Relaxed structures: Nb5MoSn2

Biaxial strain was applied to Nb5MoSn2 in the (001) plane. Positive strain is tensile. The atoms and the rest of the lattice relaxed, so that the only stress is the imposed one.

Nb5MoSn2 (P-4m2), relaxed in PBEsol (VASP):
{"group": "P-4m2", "cell": {"a": 5.214, "c": 5.231}, "sites": [["Mo", "1d", 0, 0, 0.5], ["Nb", "1a", 0, 0, 0], ["Nb", "4k", 0.2482, 0.5, 0.7481], ["Sn", "2g", 0, 0.5, 0.2501]]}

Nb5MoSn2 (P-4m2), relaxed in SOGGA11 (VASP):
{"group": "P-4m2", "cell": {"a": 5.27, "c": 5.297}, "sites": [["Mo", "1d", 0, 0, 0.5], ["Nb", "1a", 0, 0, 0], ["Nb", "4k", 0.2469, 0.5, 0.7478], ["Sn", "2g", 0, 0.5, 0.25]]}

Nb5MoSn2 (P-4m2), -1% biaxial strain in the (001) plane, relaxed in r2SCAN (VASP):
{"group": "P-4m2", "cell": {"a": 5.204, "c": 5.316}, "sites": [["Mo", "1d", 0, 0, 0.5], ["Nb", "1a", 0, 0, 0], ["Nb", "4k", 0.2462, 0.5, 0.7482], ["Sn", "2g", 0, 0.5, 0.2501]]}

Nb5MoSn2 (P-4m2), -1% biaxial strain in the (001) plane, relaxed in PBEsol (VASP):
{"group": "P-4m2", "cell": {"a": 5.162, "c": 5.271}, "sites": [["Mo", "1d", 0, 0, 0.5], ["Nb", "1a", 0, 0, 0], ["Nb", "4k", 0.2462, 0.5, 0.7482], ["Sn", "2g", 0, 0.5, 0.2503]]}

Nb5MoSn2 (P-4m2), -1% biaxial strain in the (001) plane, relaxed in SOGGA11 (VASP):
{"group": "P-4m2", "cell": {"a": 5.217, "c": 5.346}, "sites": [["Mo", "1d", 0, 0, 0.5], ["Nb", "1a", 0, 0, 0], ["Nb", "4k", 0.2438, 0.5, 0.7479], ["Sn", "2g", 0, 0.5, 0.2501]]}

Nb5MoSn2 (P-4m2), -2% biaxial strain in the (001) plane, relaxed in r2SCAN (VASP):
{"group": "P-4m2", "cell": {"a": 5.151, "c": 5.354}, "sites": [["Mo", "1d", 0, 0, 0.5], ["Nb", "1a", 0, 0, 0], ["Nb", "4k", 0.2445, 0.5, 0.7483], ["Sn", "2g", 0, 0.5, 0.2504]]}

Nb5MoSn2 (P-4m2), -2% biaxial strain in the (001) plane, relaxed in PBEsol (VASP):
{"group": "P-4m2", "cell": {"a": 5.109, "c": 5.309}, "sites": [["Mo", "1d", 0, 0, 0.5], ["Nb", "1a", 0, 0, 0], ["Nb", "4k", 0.2447, 0.5, 0.7483], ["Sn", "2g", 0, 0.5, 0.2506]]}

Nb5MoSn2 (P-4m2), -2% biaxial strain in the (001) plane, relaxed in SOGGA11 (VASP):
{"group": "P-4m2", "cell": {"a": 5.164, "c": 5.387}, "sites": [["Mo", "1d", 0, 0, 0.5], ["Nb", "1a", 0, 0, 0], ["Nb", "4k", 0.242, 0.5, 0.7481], ["Sn", "2g", 0, 0.5, 0.2505]]}

Nb5MoSn2 (P-4m2), -3% biaxial strain in the (001) plane, relaxed in r2SCAN (VASP):
{"group": "P-4m2", "cell": {"a": 5.098, "c": 5.392}, "sites": [["Mo", "1d", 0, 0, 0.5], ["Nb", "1a", 0, 0, 0], ["Nb", "4k", 0.2432, 0.5, 0.7484], ["Sn", "2g", 0, 0.5, 0.2508]]}

Nb5MoSn2 (P-4m2), -3% biaxial strain in the (001) plane, relaxed in PBEsol (VASP):
{"group": "P-4m2", "cell": {"a": 5.057, "c": 5.348}, "sites": [["Mo", "1d", 0, 0, 0.5], ["Nb", "1a", 0, 0, 0], ["Nb", "4k", 0.2436, 0.5, 0.7484], ["Sn", "2g", 0, 0.5, 0.2509]]}

Nb5MoSn2 (P-4m2), -3% biaxial strain in the (001) plane, relaxed in SOGGA11 (VASP):
{"group": "P-4m2", "cell": {"a": 5.111, "c": 5.427}, "sites": [["Mo", "1d", 0, 0, 0.5], ["Nb", "1a", 0, 0, 0], ["Nb", "4k", 0.2408, 0.5, 0.7483], ["Sn", "2g", 0, 0.5, 0.2509]]}

Nb5MoSn2 (P-4m2), -3% biaxial strain in the (001) plane, other dimensions held, relaxed in r2SCAN (VASP):
{"group": "P-4m2", "cell": {"a": 5.098, "c": 5.278}, "sites": [["Mo", "1d", 0, 0, 0.5], ["Nb", "1a", 0, 0, 0], ["Nb", "4k", 0.2447, 0.5, 0.7484], ["Sn", "2g", 0, 0.5, 0.2504]]}

Nb5MoSn2 (P-4m2), -3% biaxial strain in the (001) plane, other dimensions held, relaxed in PBEsol (VASP):
{"group": "P-4m2", "cell": {"a": 5.057, "c": 5.231}, "sites": [["Mo", "1d", 0, 0, 0.5], ["Nb", "1a", 0, 0, 0], ["Nb", "4k", 0.2451, 0.5, 0.7484], ["Sn", "2g", 0, 0.5, 0.2506]]}

Nb5MoSn2 (P-4m2), -3% biaxial strain in the (001) plane, other dimensions held, relaxed in SOGGA11 (VASP):
{"group": "P-4m2", "cell": {"a": 5.111, "c": 5.3}, "sites": [["Mo", "1d", 0, 0, 0.5], ["Nb", "1a", 0, 0, 0], ["Nb", "4k", 0.2429, 0.5, 0.7483], ["Sn", "2g", 0, 0.5, 0.2505]]}
